Relaxed structures from a DFT study of CHNCC adsorbed on Al/Co-terminated CoAl(110)

They can include metastable forms and reference structures, such as a clean host or a free molecule. Learned potentials proposed many of the starting structures, and made any amorphous part.

A slab (Al32C3Co32HN), relaxed in rev-vdW-DF2 with the first 32 atoms held:
69
Lattice="9.8332 0 0 -3.2777 9.2708 0 0 0 22.5" pbc="T T F"
Al 0 0 6
Co 2.458 0 6
Al 4.917 0 6
Co 7.375 0 6
Co -0.819 2.318 6
Al 1.639 2.318 6
Co 4.097 2.318 6
Al 6.555 2.318 6
Al -1.639 4.635 6
Co 0.819 4.635 6
Al 3.278 4.635 6
Co 5.736 4.635 6
Co -2.458 6.953 6
Al 0 6.953 6
Co 2.458 6.953 6
Al 4.917 6.953 6
Co 0.819 1.159 8.007
Al 3.278 1.159 8.007
Co 5.736 1.159 8.007
Al 8.194 1.159 8.007
Al 0 3.477 8.007
Co 2.458 3.477 8.007
Al 4.917 3.477 8.007
Co 7.375 3.477 8.007
Co -0.819 5.794 8.007
Al 1.639 5.794 8.007
Co 4.097 5.794 8.007
Al 6.555 5.794 8.007
Al -1.639 8.112 8.007
Co 0.819 8.112 8.007
Al 3.278 8.112 8.007
Co 5.736 8.112 8.007
Co 2.446 0.013 9.993
Co -0.802 2.31 9.993
Al 1.661 2.348 9.972
Co 4.089 2.328 10.013
Al 6.556 2.323 10.012
Co 0.832 4.63 10.013
Al 3.277 4.633 10.045
Co 5.725 4.642 10.008
Al 8.187 4.633 10.007
Co 2.469 6.945 10.008
Al 0.006 6.955 10.012
Co 7.358 6.956 10.007
Al 6.536 9.242 10.005
Al 1.64 9.263 10.007
Co 4.107 9.255 10.006
Al 4.918 6.954 10.065
Co 0.84 1.183 11.853
Co 5.731 1.151 11.916
Co 7.371 3.487 11.939
Co -0.823 5.785 11.916
Co 0.833 8.11 11.938
Co 4.081 5.77 11.98
Al 3.338 1.116 12.144
Al 8.148 1.192 12.108
Co 2.385 3.369 12.079
Al -0.058 3.517 12.145
Al 4.912 3.457 12.149
Al 1.624 5.782 12.149
Al 6.556 5.812 12.134
Al -1.589 8.077 12.109
Al 3.297 8.117 12.135
Co 5.822 8.23 12.138
C 1.604 2.271 13.364
C 0.878 1.24 13.795
C 6.131 8.653 13.971
N 0.269 0.369 14.571
H 5.666 7.984 14.713

A slab (Al32C3Co32HN), relaxed in rev-vdW-DF2 with the first 32 atoms held:
69
Lattice="9.8332 0 0 -3.2777 9.2708 0 0 0 22.5" pbc="T T F"
Al 0 0 6
Co 2.458 0 6
Al 4.917 0 6
Co 7.375 0 6
Co -0.819 2.318 6
Al 1.639 2.318 6
Co 4.097 2.318 6
Al 6.555 2.318 6
Al -1.639 4.635 6
Co 0.819 4.635 6
Al 3.278 4.635 6
Co 5.736 4.635 6
Co -2.458 6.953 6
Al 0 6.953 6
Co 2.458 6.953 6
Al 4.917 6.953 6
Co 0.819 1.159 8.007
Al 3.278 1.159 8.007
Co 5.736 1.159 8.007
Al 8.194 1.159 8.007
Al 0 3.477 8.007
Co 2.458 3.477 8.007
Al 4.917 3.477 8.007
Co 7.375 3.477 8.007
Co -0.819 5.794 8.007
Al 1.639 5.794 8.007
Co 4.097 5.794 8.007
Al 6.555 5.794 8.007
Al -1.639 8.112 8.007
Co 0.819 8.112 8.007
Al 3.278 8.112 8.007
Co 5.736 8.112 8.007
Al 0.007 0.004 10.012
Co 7.366 0.001 10.011
Al 1.631 2.313 9.998
Co 4.101 2.3 9.987
Al 6.559 2.317 10.012
Co 8.996 2.331 10.017
Al -1.63 4.639 10.023
Co 0.819 4.639 10
Al 3.267 4.643 10.032
Co 5.739 4.629 10.008
Co 2.482 6.938 10.016
Co -2.451 6.957 9.99
Al 0.01 6.954 10.013
Al 4.922 6.951 10.027
Co -0.812 9.268 9.996
Al 1.643 9.261 10.024
Co 0.843 1.17 11.938
Co 2.403 3.429 11.926
Co -0.792 5.815 11.94
Co 0.833 8.094 11.941
Co 5.765 8.12 11.935
Co 5.833 1.171 12.034
Al 4.77 3.469 11.98
Co 7.383 3.466 12.049
Al 3.292 1.137 12.129
Al 8.269 1.12 12.13
Al -0.007 3.481 12.142
Al 1.671 5.775 12.147
Co 4.163 5.818 12.089
Al 6.603 5.814 12.071
Al -1.623 8.127 12.149
Al 3.289 8.113 12.11
C 6.128 2.43 13.315
C 6.255 3.71 13.668
C 4.948 5.617 13.847
N 5.729 4.709 14.402
H 4.61 6.378 14.566

A slab (Al32C3Co32HN), relaxed in rev-vdW-DF2 with the first 32 atoms held:
69
Lattice="9.8332 0 0 -3.2777 9.2708 0 0 0 22.5" pbc="T T F"
Al 0 0 6
Co 2.458 0 6
Al 4.917 0 6
Co 7.375 0 6
Co -0.819 2.318 6
Al 1.639 2.318 6
Co 4.097 2.318 6
Al 6.555 2.318 6
Al -1.639 4.635 6
Co 0.819 4.635 6
Al 3.278 4.635 6
Co 5.736 4.635 6
Co -2.458 6.953 6
Al 0 6.953 6
Co 2.458 6.953 6
Al 4.917 6.953 6
Co 0.819 1.159 8.007
Al 3.278 1.159 8.007
Co 5.736 1.159 8.007
Al 8.194 1.159 8.007
Al 0 3.477 8.007
Co 2.458 3.477 8.007
Al 4.917 3.477 8.007
Co 7.375 3.477 8.007
Co -0.819 5.794 8.007
Al 1.639 5.794 8.007
Co 4.097 5.794 8.007
Al 6.555 5.794 8.007
Al -1.639 8.112 8.007
Co 0.819 8.112 8.007
Al 3.278 8.112 8.007
Co 5.736 8.112 8.007
Al 0.006 0.008 10.016
Co 2.456 0.011 9.998
Co 7.385 -0.001 9.995
Al 1.635 2.327 10.03
Co 4.09 2.303 9.978
Al 6.576 2.308 10.022
Co 9.001 2.338 10.03
Co 0.828 4.644 10.044
Al 3.267 4.63 9.993
Co 5.741 4.64 9.99
Al 8.193 4.634 10.035
Co 2.464 6.93 10.032
Co -2.457 6.957 9.988
Al -0.002 6.958 10.021
Al 4.919 6.965 9.999
Al 1.641 9.255 9.997
Co 5.742 1.085 11.921
Al 4.979 3.354 11.941
Co -0.823 5.798 11.944
Co 0.83 8.133 11.936
Co 5.749 8.107 11.933
Co 0.827 1.172 11.953
Co 2.547 3.52 12.019
Co 4.115 5.732 11.956
Al 8.204 1.137 12.117
Al 0.012 3.486 12.129
Co 7.324 3.488 12.127
Al 6.567 5.812 12.081
Al -1.624 8.121 12.126
Al 3.286 8.086 12.115
Al 3.282 1.159 12.153
Al 1.551 5.863 12.333
C 2.916 4.91 13.407
C 4.243 4.689 13.561
C 6.404 3.777 13.789
N 5.233 4.153 14.307
H 7.107 3.433 14.565
